Relaxed structures: amorphous SiO2/HfO2 with an oxide layer of 75% Gd and 25% Nd

Each slab has the added oxide between SiO2 below and HfO2 above. Learned potentials melted, quenched and relaxed it. DFT then relaxed only its middle, for up to 12 steps.

A slab (Gd6Hf24Nd2O108Si24), relaxed in r2SCAN:
164
Lattice="10.5 0 0 0 10.5 0 0 0 30" pbc="T T F"
O 4.485 0.013 5.067
O 4.401 7.62 5.129
O 4.502 2.638 5.613
O 2.312 8.982 5.707
Si 3.951 9.093 5.665
O 3.802 5.15 5.809
Si 5.057 1.201 6.064
O 6.688 1.162 6.229
O 2.048 3.235 6.441
Si 4.222 6.594 6.41
Si 3.596 3.694 6.457
O 0.42 6.954 6.843
Si 1.615 8.083 6.916
O 8.996 0.065 7.115
O 10.227 4.294 7.066
O 4.698 9.013 7.129
O 5.656 6.439 7.152
O 8.428 6.353 7.342
O 2.917 7.122 7.325
Si 7.608 0.792 7.545
Si 0.862 3.185 7.541
O 4.47 0.941 7.581
Si 9.959 5.845 7.582
O 0.477 1.61 7.724
O 0.916 9.347 7.717
Si 10.395 0.1 7.978
O 4.059 3.789 8.005
Si 6.963 6.134 8.044
O 6.933 4.547 8.335
Si 5.059 10.08 8.277
O 8.03 2.126 8.416
O 6.671 10.283 8.444
O 1.39 3.783 8.968
O 10.104 5.696 9.195
Si 7.202 3.24 9.256
O 6.995 7.125 9.347
Si 4.163 3.062 9.418
O 10.181 0.053 9.606
O 4.489 9.428 9.639
O 5.752 2.637 9.674
O 3.329 1.757 9.773
Si 0.687 4.82 10.03
O 4.631 6.566 10.438
O 0.53 8.192 10.377
O 8.116 3.494 10.546
O 1.71 5.935 10.601
O 8.392 9.072 10.575
O 3.858 4.081 10.655
Si 4.52 8.166 10.698
Si 9.98 9.389 10.716
Si 7.401 7.791 10.778
O 0.028 4.056 11.328
Si 1.65 7.407 11.278
O 3.009 8.316 11.292
O 5.982 8.491 11.444
Si 4.335 5.359 11.552
Nd 4.095 1.444 11.819
Si 9.072 3.465 11.843
O 8.098 6.865 11.837
O 10.311 9.706 12.293
O 5.634 4.867 12.373
O 9.164 2.004 12.585
O 3.261 5.884 12.605
O 6.104 1.89 12.757
O 1.037 7.424 12.811
O 8.387 4.369 12.99
O 3.137 2.872 13.279
O 4.266 10.072 13.299
Si 0.482 8.847 13.527
Gd 6.586 10.159 13.537
Hf 6.519 3.695 13.694
Gd 8.571 6.615 13.91
Gd 1.895 5.094 14.098
O 1.751 9.696 14.074
Si 9.031 1.71 14.231
O 8.617 0.173 14.496
Si 3.281 9.947 14.579
O 7.178 8.273 14.656
O 10.048 8.313 14.7
Si 3.56 2.538 14.789
O 10.321 2.375 14.927
O 7.765 2.55 14.925
O 7.01 5.306 15.017
O 10.375 5.569 15.018
O 3.181 0.992 15.24
O 5.083 2.954 15.166
O 6.07 0.247 15.555
O 3.286 5.876 15.586
O 2.509 3.418 15.657
O 3.693 8.897 15.73
Gd 5.441 6.79 15.832
Gd 8.917 4.168 16.216
Hf 7.821 9.468 16.381
Gd 1.117 1.681 16.595
Hf 6.133 1.825 16.837
Nd 0.413 7.282 16.856
O 6.158 8.572 17.056
O 0.119 10.315 17.105
Hf 3.296 4.598 17.242
O 7.781 0.714 17.478
O 5.112 5.445 17.491
O 8.751 8.115 17.515
O 7.27 3.328 17.627
Hf 4.419 9.458 17.634
O 9.972 2.833 17.674
O 9.593 5.617 17.775
O 4.624 3.017 17.907
O 1.76 5.597 17.924
O 2.629 0.109 18.102
O 5.161 0.687 18.24
O 2.104 2.956 18.199
Hf 0.437 4.338 18.93
O 4.356 8.13 18.947
Hf 0.736 10.113 18.937
O 0.55 8.215 18.999
Hf 8.591 1.9 19.055
Hf 5.938 4.26 19.097
Hf 3.522 1.631 19.302
O 7.119 5.891 19.318
Hf 8.754 7.133 19.374
O 9.557 0.281 19.819
O 7.041 2.704 20.093
O 9.831 3.023 20.143
O 4.541 5.429 20.153
O 10.091 5.76 20.179
Hf 5.499 7.227 20.385
O 1.622 1.078 20.45
O 4.555 3.002 20.536
O 1.721 4.028 20.498
O 7.337 8.204 20.492
O 4.109 0.529 20.87
O 9.656 7.936 21.231
Hf 0.636 2.635 21.637
Hf 3.402 4.442 21.654
O 4.177 7.878 21.658
Hf 6.033 2.408 21.979
Hf 0.237 6.143 22.044
O 6.571 6.436 22.083
Hf 0.057 9.561 22.142
O 6.79 0.548 22.15
O 2.246 5.918 22.295
Hf 3.149 0.827 22.53
O 10.339 4.252 22.576
Hf 8.011 7.87 22.612
O 10.298 1.084 22.673
O 2.397 2.755 22.703
O 5.031 4.379 22.804
O 1.864 9.882 22.834
O 7.819 2.958 22.868
O 0.777 7.793 23.082
Hf 2.869 7.951 23.085
O 8.954 9.549 23.229
O 9.075 6.292 23.318
O 4.865 1.569 23.354
Hf 8.587 1.208 23.788
Hf 5.673 6.092 23.827
O 3.985 9.683 23.786
Hf 5.905 10.134 23.767
O 6.471 8.163 23.938
Hf 8.711 4.335 24.003
O 3.918 6.823 24.33
O 7.057 5.093 24.802
O 9.31 2.679 24.907
O 7.145 0.516 24.958

A slab (Gd6Hf24Nd2O108Si24), relaxed in r2SCAN:
164
Lattice="10.5 0 0 0 10.5 0 0 0 29" pbc="T T F"
O 0.985 2.749 5.033
O 1.237 5.369 5.159
O 4.037 5.784 5.231
O 2.121 0.061 5.407
O 10.129 0.573 5.407
O 2.299 7.861 5.385
O 9.185 4.072 5.615
Si 1.067 1.28 5.742
Si 0.334 4.105 5.73
O 6.572 4.59 5.718
Si 2.515 6.272 5.707
O 8.583 8.67 5.712
O 7.373 2.01 5.795
O 6.233 7.219 5.778
Si 5.492 5.781 6.044
Si 7.741 3.559 6.246
Si 1.964 9.177 6.282
Si 9.562 9.841 6.32
O 6.373 9.893 6.252
Si 7.108 8.425 6.411
Si 7.122 0.737 6.81
O 0.416 9.106 6.832
O 8.574 0.166 7.337
O 1.441 1.63 7.311
O 0.587 4.054 7.331
O 2.531 6.176 7.325
O 5.068 5.57 7.605
O 2.905 9.26 7.608
O 7.752 3.458 7.902
O 3.155 3.699 7.875
Si 1.657 3.068 8.047
O 7.347 8.009 7.97
O 6.284 1.317 8.066
Si 3.575 5.255 8.159
Si 6.831 2.613 8.961
Si 2.873 9.481 9.192
Si 7.597 8.297 9.532
O 1.441 10.184 9.479
O 1.39 2.938 9.65
O 5.72 3.542 9.641
O 9.183 7.973 9.645
O 4.116 10.325 9.745
O 3.409 5.512 9.767
O 7.185 9.773 9.937
O 0.913 6.659 10.001
O 3.059 8.083 9.996
O 7.807 2.065 10.128
O 9.405 0.321 10.318
Si 2.479 6.683 10.466
O 6.833 7.312 10.618
Si 10.28 7.599 10.723
Si 0.378 10.464 10.668
Si 7.711 0.566 10.813
O 3.605 2.044 10.849
Si 4.453 0.62 11.118
Si 2.019 2.39 11.051
O 5.974 0.975 11.309
O 0.387 8.978 11.443
Gd 4.865 4.015 11.487
O 1.095 1.151 11.561
O 2.459 6.271 12.013
O 9.765 6.803 12.002
O 2.143 3.574 12.149
Si 6.39 7.154 12.168
O 8.038 0.107 12.376
O 3.672 10.461 12.396
O 6.567 5.489 12.625
O 4.912 7.537 12.561
Gd 0.446 5.055 12.689
O 4.64 3.045 13.401
O 7.532 7.548 13.352
Si 8.159 0.767 13.85
O 8.84 2.244 13.809
Gd 3.148 7.168 13.887
Nd 10.156 8.354 13.883
Si 2.969 10.47 13.871
Si 7.502 5.968 13.973
O 1.996 9.165 14.008
O 8.959 5.328 14.12
O 2.15 1.367 14.152
O 1.028 6.466 14.249
Hf 3 3.293 14.355
O 0.98 3.81 14.509
O 9.345 10.384 14.621
O 6.809 0.64 14.738
O 3.589 5.19 14.928
Gd 0.066 1.77 14.991
O 4.09 10.42 15.035
O 6.705 6.044 15.374
Gd 10.393 5.274 15.891
Hf 5.399 1.035 16.012
O 9.894 7.661 16.064
O 3.669 2.672 16.233
Gd 5.189 4.75 16.389
O 6.486 2.85 16.497
O 10.16 3.112 16.695
Nd 6.943 8.03 17.212
O 5.803 10.069 17.297
O 1.147 6.046 17.679
O 5.244 6.614 17.731
O 8.653 6.148 17.811
O 8.577 1.147 18.041
O 1.573 1.154 17.956
Hf 10.229 7.567 17.995
O 5.037 1.728 18.237
Hf 3.133 2.52 18.289
O 8.755 8.859 18.343
Hf 7.063 2.539 18.365
Hf 10.322 2.292 18.453
O 3.709 4.434 18.571
O 6.468 4.35 18.955
O 0.833 8.813 19.005
O 1.361 3.491 19.115
O 8.843 3.47 19.177
O 3.504 9.432 19.311
Hf 5.126 10.466 19.407
Hf 1.688 5.415 19.461
Hf 5.043 5.767 19.487
Hf 8.348 5.345 19.564
O 6.66 9.273 19.638
Hf 1.789 10.349 19.581
Hf 8.378 10.329 19.591
O 10.306 0.927 20.041
O 6.862 1.31 20.031
O 3.279 1.433 20.04
O 10.288 6.271 19.952
O 3.251 6.507 20.087
O 6.83 6.578 20.093
O 1.551 0.039 21.684
O 5.06 0.042 21.681
O 8.561 0.042 21.677
O 1.549 5.291 21.686
O 5.058 5.296 21.681
O 8.556 5.295 21.688
O 1.554 2.563 21.884
O 5.056 2.567 21.874
O 8.555 2.569 21.875
O 1.564 7.816 21.881
O 5.063 7.819 21.872
O 8.566 7.817 21.88
Hf 10.303 1.449 22.167
Hf 3.306 1.451 22.169
Hf 6.808 1.451 22.163
Hf 3.313 6.702 22.167
Hf 6.812 6.702 22.168
Hf 10.313 6.699 22.174
Hf 1.555 4.034 23.269
Hf 5.058 4.036 23.263
Hf 8.555 4.035 23.269
Hf 1.564 9.284 23.269
Hf 5.066 9.284 23.264
Hf 8.566 9.287 23.265
O 3.309 0.075 23.637
O 6.817 0.075 23.632
O 10.307 0.073 23.638
O 3.305 5.326 23.635
O 6.804 5.327 23.641
O 10.307 5.324 23.646
O 3.309 2.886 23.694
O 6.804 2.885 23.692
O 10.301 2.882 23.696
O 3.319 8.134 23.695
O 6.812 8.135 23.693
O 10.317 8.132 23.701

A slab (Gd6Hf24Nd2O108Si24), relaxed in r2SCAN:
164
Lattice="10.5 0 0 0 10.5 0 0 0 29" pbc="T T F"
O 3.092 10.142 5.046
O 5.09 1.649 5.064
O 2.459 2.173 5.079
O 7.808 2.2 5.329
O 2.63 7.328 5.353
Si 3.602 1.123 5.549
O 10.441 2.784 5.644
O 6.095 4.151 5.59
O 2.141 4.635 5.737
O 9.418 0.23 5.807
Si 6.279 2.517 5.781
O 0.182 6.115 5.799
Si 3.26 8.761 5.897
Si 1.507 3.139 5.976
Si 9.194 1.832 6.105
Si 1.749 6.162 6.129
O 4.846 8.746 6.12
O 8.343 5.433 6.236
O 9.32 8.074 6.364
O 6.265 6.781 6.536
Si 6.777 5.261 6.581
Si 9.443 6.507 6.735
O 7.219 9.412 6.659
Si 8.832 9.543 6.76
Si 6.088 8.315 7.026
O 3.617 1.126 7.18
O 6.202 2.205 7.38
O 2.619 8.9 7.374
O 1.699 2.822 7.571
O 8.988 1.961 7.73
O 1.749 6.509 7.737
O 6.53 4.688 8.081
Si 3.077 2.262 8.207
O 4.138 3.494 8.307
O 9.324 9.931 8.258
O 9.465 6.393 8.367
Si 2.61 7.685 8.449
Si 5.746 3.326 8.458
O 5.972 8.357 8.659
O 3.969 6.852 8.763
Si 9.15 0.904 8.985
O 2.901 1.297 9.526
O 9.79 4.114 9.687
Si 4.866 7.957 9.721
Si 9.377 5.656 9.783
O 1.727 8.075 9.754
O 10.325 1.563 9.906
O 7.904 0.591 10.013
O 6.042 2.818 9.951
O 4.038 9.333 10.101
O 7.884 5.914 10.375
Si 3.362 0.253 10.687
Si 10.499 3.008 10.68
O 1.595 3.389 10.843
O 10.376 6.407 10.825
O 2.503 5.881 10.89
Si 1.353 7.028 10.926
O 8.167 8.531 10.902
O 5.66 7.28 10.978
Si 7.31 7.153 11.221
Si 7.687 10.101 11.295
Si 5.273 2.638 11.361
O 4.165 3.826 11.422
O 4.417 1.213 11.534
Si 2.645 4.383 11.585
O 2.182 10.336 11.735
O 6.215 9.882 11.885
O 9.812 3.089 12.113
O 1.297 7.834 12.332
O 8.68 0.087 12.529
O 6.32 2.537 12.563
O 7.439 6.958 12.816
Si 2.086 9.201 12.954
O 2.375 4.663 13.172
O 3.617 8.809 13.192
Gd 8.45 2.217 13.486
Nd 9.236 8.436 13.473
Gd 5.514 7.895 13.636
Gd 5.537 0.593 13.718
O 1.01 9.48 14.142
O 6.924 9.377 14.397
Hf 1.719 5.788 14.638
O 10.364 6.249 14.64
O 6.783 1.803 15.104
O 4.313 0.071 15.397
O 2.518 7.324 15.536
O 9.092 2.848 15.561
O 9.131 8.667 15.696
O 5.739 7.517 15.756
O 1.673 4.624 16.159
Gd 9.713 4.858 16.371
Gd 0.692 8.63 16.385
Hf 7.228 8.892 16.406
Hf 7.606 2.143 16.83
Gd 4.016 7.763 17.094
Hf 4.056 0.708 17.162
O 7.884 0.165 17.252
O 2.854 2.254 17.256
O 7.63 4.4 17.286
O 2.626 9.639 17.444
O 0.047 6.683 17.59
O 5.657 2.121 17.736
O 5.473 9.538 17.677
O 7.754 7.449 17.753
O 0.228 3.493 17.97
Hf 2.159 3.89 17.978
O 5.241 6.162 18.313
O 0.173 9.707 18.268
Hf 7.267 5.791 18.603
O 2.435 6.05 18.586
O 8.573 2.086 18.91
O 3.745 0.528 19.357
O 3.731 3.964 19.407
Hf 0.482 6.347 19.417
Hf 1.871 9.914 19.35
Nd 8.883 10.373 19.384
O 9.108 5.189 19.503
Hf 5.284 2.697 19.611
O 3.795 8.137 19.587
Hf 9.844 3.315 19.723
Hf 5.255 9.569 19.684
Hf 4.064 6.045 19.812
O 0.896 1.015 20.103
O 6.297 4.4 20.07
O 1.1 4.471 20.116
O 1.116 8.095 20.138
O 6.31 0.908 20.161
O 6.569 8.17 20.181
O 5.039 2.779 21.749
O 10.29 2.784 21.737
O 10.285 6.28 21.738
O 10.287 9.782 21.739
O 5.035 6.274 21.751
O 5.036 9.77 21.75
O 2.319 2.779 21.933
O 7.567 2.777 21.942
O 2.315 6.283 21.935
O 2.317 9.781 21.935
O 7.565 9.776 21.946
O 7.562 6.274 21.951
Hf 1.202 1.031 22.219
Hf 6.454 1.026 22.233
Hf 1.201 4.53 22.216
Hf 6.45 4.524 22.237
Hf 1.2 8.031 22.219
Hf 6.45 8.025 22.237
Hf 3.785 2.777 23.33
Hf 9.043 2.778 23.328
Hf 3.784 6.278 23.331
Hf 9.042 6.275 23.329
Hf 3.784 9.777 23.331
Hf 9.04 9.777 23.329
O 5.08 1.027 23.7
O 10.336 1.033 23.694
O 2.638 4.53 23.746
O 5.08 4.524 23.71
O 10.338 4.53 23.695
O 5.081 8.023 23.71
O 10.337 8.028 23.695
O 2.637 1.029 23.753
O 7.894 1.029 23.759
O 7.895 4.524 23.762
O 2.638 8.032 23.75
O 7.896 8.028 23.759

A slab (Gd6Hf24Nd2O108Si24), relaxed in r2SCAN:
164
Lattice="10.5 0 0 0 10.5 0 0 0 29" pbc="T T F"
O 4.387 8.602 5.023
O 2.157 7.042 5.163
O 7.006 9.18 5.189
O 1.742 9.541 5.242
O 4.971 0.527 5.434
O 9.665 8.575 5.451
Si 2.89 8.423 5.599
Si 5.517 9.542 5.74
O 10.315 5.756 5.843
O 5.868 2.868 5.878
O 2.182 4.626 5.903
O 7.888 6.806 5.947
O 10.125 0.453 5.971
O 8.047 4.34 6.048
Si 8.16 8.385 6.022
Si 1.388 6 6.141
Si 0.329 9.527 6.061
O 3.144 2.26 6.186
Si 4.702 1.822 6.345
O 0.4 2.81 6.362
Si 8.85 5.644 6.512
Si 1.938 3.24 6.666
Si 7.188 3.207 6.77
Si 9.874 1.693 6.943
O 8.286 2.009 6.925
O 3.113 8.473 7.216
O 5.635 9.435 7.353
O 8.072 8.752 7.616
O 0.643 9.047 7.599
O 1.496 6.551 7.672
O 4.987 1.571 7.937
O 8.966 5.626 8.135
Si 1.843 8.073 8.14
O 6.578 3.609 8.239
O 1.97 3.516 8.251
O 10.328 1.296 8.428
Si 6.776 9.222 8.48
Si 5.484 2.684 9.055
O 5.873 8.104 9.331
O 4.225 3.605 9.429
Si 2.668 3.38 9.672
Si 9.113 6.057 9.702
O 2.125 8.186 9.691
O 7.574 9.956 9.736
Si 0.46 1.678 9.855
O 2.076 1.913 10.112
O 0.199 6.128 10.079
O 8.512 7.499 10.136
O 10.268 3.088 10.233
O 5.861 2.008 10.479
O 0.052 0.443 10.749
O 2.243 4.512 10.707
O 8.497 4.906 10.701
Si 5.499 7.688 10.851
Si 8.072 8.876 10.899
O 5.549 6.162 11.204
Si 1.134 5.519 11.251
Si 2.429 8.141 11.272
Si 9.475 3.822 11.435
O 4.054 8.391 11.387
O 6.661 8.568 11.721
O 1.984 6.714 11.944
Si 5.2 2.023 12.018
O 1.485 9.204 12.015
O 9.2 9.294 11.99
Si 0.13 10.132 12.13
O 4.103 0.868 12.316
O 8.78 2.632 12.254
O 0.13 4.694 12.267
O 4.634 3.435 12.498
O 6.474 1.52 12.993
Gd 5.537 5.297 13.202
O 0.359 0.537 13.419
Gd 5.142 9.566 13.409
Si 7.727 2.488 13.499
O 7.334 4.035 13.822
O 5.073 7.408 13.814
Gd 2.398 1.338 13.968
O 3.245 9.93 14.477
O 8.297 1.779 14.81
O 3.678 5.83 15.268
O 5.916 9.254 15.441
O 2.886 3.14 15.557
O 9.586 4.691 15.653
O 6.336 5.681 15.724
O 5.898 3.056 15.834
Nd 1.207 5.469 15.788
Hf 5.216 7.319 15.773
O 1.473 0.961 15.96
Hf 7.773 4.159 16.058
Hf 4.415 4.244 16.331
Gd 9.71 0.952 16.385
Nd 6.232 0.83 16.511
Gd 2.499 9.471 16.501
O 1.23 7.423 16.978
O 8.131 2.433 17.22
O 3.854 0.584 17.293
O 8.168 10.138 17.262
Hf 2.244 2.181 17.45
O 4.204 8.221 17.361
O 1.481 4.225 17.596
O 4.415 5.686 17.849
O 0.307 1.938 18.049
O 4.1 3.106 18.026
O 0.718 9.755 18.003
O 7.605 4.719 18.098
O 7.681 7.76 18.606
O 6.499 0.969 18.875
Hf 0.824 7.831 18.907
Hf 7.784 9.713 19.15
Hf 7.853 2.644 19.153
O 10.002 6.304 19.233
Hf 4.245 7.549 19.21
O 2.293 1.244 19.374
Hf 0.803 4.731 19.417
O 2.249 6.375 19.41
Hf 0.435 0.495 19.521
Gd 4.367 0.583 19.499
Hf 4.381 4.511 19.457
Hf 7.751 6.09 19.483
O 8.972 0.998 19.602
O 2.646 8.826 19.819
O 5.69 9.024 19.824
O 9.503 3.695 19.936
O 5.713 6.237 19.872
O 9.707 9.013 19.921
O 6.042 3.445 19.96
O 2.527 3.799 20.021
O 0.75 10.197 21.547
O 4.249 10.192 21.548
O 0.742 4.946 21.551
O 4.242 4.947 21.553
O 7.744 4.943 21.552
O 7.744 10.195 21.55
O 0.743 2.421 21.745
O 4.245 2.418 21.739
O 7.741 2.418 21.743
O 0.739 7.669 21.746
O 4.243 7.667 21.749
O 7.747 7.665 21.74
Hf 2.494 3.536 22.031
Hf 5.992 3.537 22.034
Hf 9.491 3.535 22.034
Hf 2.492 8.783 22.031
Hf 5.996 8.783 22.032
Hf 9.493 8.785 22.031
Hf 0.745 0.948 23.132
Hf 4.246 0.948 23.13
Hf 7.742 0.95 23.134
Hf 0.738 6.198 23.137
Hf 4.24 6.197 23.139
Hf 7.743 6.199 23.136
O 2.491 4.902 23.507
O 5.99 4.905 23.508
O 9.491 4.905 23.507
O 2.498 10.152 23.503
O 5.997 10.155 23.505
O 9.497 10.158 23.499
O 2.497 2.094 23.555
O 5.991 2.099 23.561
O 9.491 2.098 23.561
O 2.487 7.344 23.561
O 5.996 7.346 23.559
O 9.489 7.35 23.566

A slab (Gd6Hf24Nd2O108Si24), relaxed in r2SCAN:
164
Lattice="10.5 0 0 0 10.5 0 0 0 29" pbc="T T F"
O 1.002 2.716 5.134
O 2.104 0.169 5.197
O 2.278 7.878 5.156
O 9.487 4.816 5.252
O 1.642 5.239 5.263
O 3.65 2.209 5.4
O 10.461 9.365 5.459
Si 2.14 1.703 5.749
Si 0.465 4.179 5.677
Si 1.547 9.244 5.738
O 4.192 6.049 5.842
O 9.032 7.354 5.842
O 7.857 9.764 5.805
O 6.905 5.936 5.9
Si 2.596 6.413 5.861
O 5.622 3.816 5.999
Si 8.516 5.862 6.113
O 6.033 1.217 6.171
Si 4.952 2.414 6.347
Si 9.152 8.893 6.271
Si 5.515 5.344 6.514
Si 6.982 0.121 6.873
O 0.287 3.91 7.267
O 1.738 9.137 7.342
O 2.01 1.713 7.385
O 2.138 6.531 7.416
O 8.753 5.523 7.677
O 6.092 9.52 7.703
O 8.085 0.843 7.857
O 4.447 2.524 7.898
O 9.304 9.105 7.906
O 5.449 5.414 8.15
Si 2.284 7.912 8.238
O 3.814 0.083 8.265
Si 3.244 1.565 8.427
Si 9.769 4.477 8.367
O 3.886 8.082 8.487
Si 4.805 9.402 8.674
Si 9.147 0.017 8.791
O 10.489 0.91 9.078
O 8.933 3.35 9.205
O 0.162 5.234 9.451
Si 5.643 5.418 9.747
O 1.578 7.83 9.695
O 2.472 1.773 9.849
O 6.698 4.271 10.13
O 5.43 9.475 10.146
O 6.249 6.826 10.18
O 8.62 10.074 10.244
Si 1.022 1.176 10.324
Si 8.042 3.554 10.546
O 4.272 4.917 10.52
Gd 7.804 8.028 10.949
O 1.259 10.172 10.926
Si 1.05 8.602 11.041
O 10.083 7.93 11.275
O 7.687 2.251 11.372
Gd 0.594 5.817 11.38
O 0.425 1.937 11.62
O 8.892 4.55 11.63
O 4.878 0.983 11.69
Si 5.42 9.97 11.667
Si 3.899 4.671 12.093
Gd 8.851 0.798 12.245
O 6.926 9.732 12.223
O 1.91 8.124 12.316
O 2.439 5.255 12.364
O 4.551 9.029 12.649
O 3.703 3.108 12.659
O 5.19 5.266 12.899
O 7.224 7.141 12.982
Si 4.312 1.649 13.066
Si 9.038 4.377 13.286
O 2.938 0.79 13.489
O 10.195 5.516 13.499
Si 6.457 5.889 13.662
Hf 2.875 9.247 13.742
O 9.507 2.908 13.757
Gd 1.284 2.477 13.883
O 7.538 4.637 13.972
O 8.217 0.113 14.218
O 5.406 1.575 14.22
Gd 6.517 8.865 14.448
O 0.534 0.441 15.023
O 1.664 4.342 14.991
O 1.73 8.148 15.02
Hf 0.968 6.213 15.098
O 5.978 6.531 15.069
O 4.239 8.958 15.184
Gd 6.608 2.755 15.637
O 4.598 4.05 15.853
O 8.213 8.67 16.027
Hf 9.033 10.495 15.97
O 2.073 2.136 16.14
O 9.873 6.214 16.098
O 2.717 6.233 16.386
Si 1.329 0.734 16.473
O 7.766 1.232 16.714
Hf 2.706 4.016 16.722
Hf 5.356 5.702 16.849
Hf 3.111 8.221 16.754
O 2.453 10.213 17.019
O 10.497 0.723 17.434
O 6.627 4.114 17.372
Hf 8.893 7.293 17.499
O 4.968 7.713 17.472
O 1.11 4.31 17.834
O 7.037 6.443 17.759
O 0.224 8.076 17.836
O 3.983 4.998 18.275
O 2.914 8.396 18.795
O 8.015 8.716 18.755
O 3.338 2.399 18.972
O 9.046 5.785 19.022
Hf 6.236 8 19.13
O 8.766 3.226 19.208
Hf 7.329 4.64 19.175
Hf 0.008 4.391 19.385
Nd 9.432 1.067 19.516
Hf 1.176 7.993 19.492
Nd 3.331 0.201 19.586
Hf 4.02 3.929 19.865
O 5.452 9.653 19.929
O 5.858 3.197 19.958
O 6.049 6.139 20.042
O 0.622 2.598 20.094
O 0.979 6.084 20.078
O 0.865 9.883 20.051
O 2.251 0.959 21.636
O 7.498 0.955 21.624
O 2.254 4.456 21.643
O 7.501 4.461 21.627
O 2.251 7.951 21.636
O 7.499 7.953 21.631
O 4.971 0.947 21.825
O 10.226 0.957 21.826
O 4.976 4.45 21.833
O 10.227 4.454 21.83
O 4.974 7.948 21.831
O 10.226 7.955 21.824
Hf 0.844 2.705 22.125
Hf 6.087 2.699 22.108
Hf 0.845 6.205 22.121
Hf 6.093 6.2 22.119
Hf 0.842 9.704 22.116
Hf 6.088 9.7 22.114
Hf 3.507 0.946 23.221
Hf 8.754 0.954 23.21
Hf 3.51 4.447 23.226
Hf 8.754 4.454 23.213
Hf 3.506 7.946 23.222
Hf 8.757 7.954 23.213
O 2.215 2.699 23.6
O 4.658 2.694 23.644
O 7.462 2.706 23.576
O 9.902 2.703 23.646
O 2.215 6.206 23.598
O 4.658 6.196 23.649
O 7.464 6.205 23.592
O 9.904 6.206 23.64
O 2.215 9.703 23.588
O 4.658 9.696 23.646
O 7.463 9.71 23.582
O 9.904 9.704 23.639

A slab (Gd6Hf24Nd2O108Si24), relaxed in r2SCAN:
164
Lattice="10.5 0 0 0 10.5 0 0 0 29" pbc="T T F"
O 3.56 4.599 5.166
O 1.228 3.155 5.369
O 6.222 5.467 5.42
O 5.62 2.829 5.492
O 1.014 5.761 5.519
O 0.452 0.403 5.763
Si 5.069 4.354 5.813
Si 2.032 4.522 5.818
O 8.871 6.285 5.834
O 6.392 0.08 5.877
O 6.923 8.059 5.941
O 0.21 8.219 6.024
Si 7.275 6.494 6.175
Si 0.953 1.858 6.33
Si 10.4 6.647 6.32
Si 6.131 1.59 6.444
Si 10.399 9.663 6.696
Si 7.186 9.444 6.756
O 2.431 1.623 6.939
O 8.786 9.761 6.867
O 7.603 1.926 7.004
O 10.278 2.245 7.384
O 4.848 4.446 7.419
O 2.263 4.556 7.43
O 5.017 1.381 7.598
O 8.531 4.134 7.759
O 7.056 6.276 7.767
Si 8.781 2.547 7.891
O 0.083 6.417 7.93
Si 3.51 1.493 8.132
O 0.661 9.747 8.142
O 6.623 9.384 8.291
Si 3.548 4.322 8.389
Si 7.683 5.137 8.698
O 3.064 0.186 8.941
O 3.448 2.837 9.036
O 8.757 1.998 9.424
Si 1.518 10.366 9.387
Si 10.241 6.201 9.484
O 6.641 4.295 9.588
O 8.654 6.004 9.624
O 3.787 5.311 9.653
O 0.787 1.248 9.797
O 5.279 7.59 9.753
Si 6.363 8.827 9.787
O 0.314 4.745 10.05
Si 9.844 1.472 10.528
O 0.172 7.368 10.454
O 5.637 10.117 10.52
Si 4.349 6.576 10.588
O 7.641 8.431 10.639
O 1.624 9.516 10.76
Gd 5.323 3.632 11.104
O 3.08 7.377 11.153
O 9.396 0.183 11.327
Si 10.266 4.268 11.49
O 10.104 2.672 11.613
Gd 9.455 8.597 11.687
O 5.083 5.805 11.814
O 8.873 4.964 11.95
Si 2.507 8.703 11.879
Si 5.17 10.423 12.014
O 4.86 1.51 12.234
O 3.272 3.55 12.279
O 3.784 9.648 12.335
O 0.76 4.746 12.667
O 6.647 3.711 12.908
O 6.376 10.052 13.063
Si 2.19 4.309 13.215
Si 7.936 4.605 13.2
O 1.625 8.385 13.176
O 2.839 5.621 13.839
Hf 3.752 2.115 13.851
O 7.486 5.978 13.98
Gd 5.1 5.831 14.145
O 8.635 9.134 14.063
O 1.901 2.982 14.248
Si 7.42 10.268 14.258
O 8.84 3.834 14.373
O 8.097 1.211 14.516
O 4.831 3.409 14.743
O 4.481 7.979 14.805
O 4.171 0.649 15.05
Gd 2.27 7.354 15.121
Nd 10.409 2.307 15.271
O 10.429 7.598 15.288
Si 9.717 9.051 15.314
O 0.172 10.365 15.291
Gd 6.732 2.727 15.495
Gd 9.04 5.77 15.65
O 6.687 9.916 15.677
Hf 4.552 9.488 16.028
O 3.975 5.707 16.089
O 0.158 4.424 16.372
O 7.331 4.585 16.514
O 2.699 9.084 16.667
O 8.991 9.097 16.799
O 6.317 1.535 17.43
O 1.684 1.732 17.437
Nd 0.825 10.22 17.535
O 9.119 1.189 17.575
Hf 7.456 10.253 17.659
O 2.055 6.55 17.786
O 5.573 9.399 17.838
Hf 3.929 5.421 17.938
O 9.146 6.099 17.951
O 5.713 6.599 18.022
Hf 0.651 5.05 18.188
Hf 7.111 5.103 18.394
O 5.314 4.017 18.515
O 2.479 4.121 18.548
O 7.636 8.8 19.146
Hf 5.815 2.208 19.248
O 0.405 8.659 19.177
Hf 2.052 2.304 19.256
O 7.662 3.427 19.318
O 0.132 3.465 19.251
Hf 9.199 2.083 19.374
Hf 9.207 7.55 19.405
Hf 5.559 8.041 19.382
Hf 2.211 7.712 19.465
O 3.741 8.901 19.559
O 3.935 1.54 19.672
O 7.414 0.901 19.767
O 0.465 0.98 19.824
O 3.878 6.375 19.83
O 0.44 6.241 19.896
O 7.506 6.346 19.941
O 2.182 2.219 21.484
O 5.685 2.223 21.481
O 9.176 2.225 21.485
O 2.198 7.468 21.477
O 5.692 7.472 21.477
O 9.184 7.473 21.484
O 2.191 4.941 21.677
O 5.691 4.943 21.679
O 9.19 4.947 21.687
O 2.187 10.193 21.673
O 5.691 10.196 21.672
O 9.189 10.195 21.675
Hf 0.438 0.809 21.966
Hf 3.939 0.81 21.962
Hf 7.439 0.815 21.964
Hf 0.443 6.056 21.967
Hf 3.942 6.059 21.963
Hf 7.439 6.062 21.969
Hf 2.188 3.473 23.069
Hf 5.687 3.473 23.069
Hf 9.186 3.474 23.074
Hf 2.193 8.721 23.062
Hf 5.692 8.724 23.061
Hf 9.19 8.726 23.067
O 0.432 2.177 23.44
O 3.938 2.179 23.436
O 7.432 2.181 23.442
O 0.448 7.427 23.433
O 3.946 7.43 23.435
O 7.436 7.432 23.441
O 0.442 4.619 23.499
O 3.937 4.622 23.495
O 7.437 4.624 23.499
O 0.44 9.868 23.492
O 3.94 9.872 23.487
O 7.442 9.875 23.489
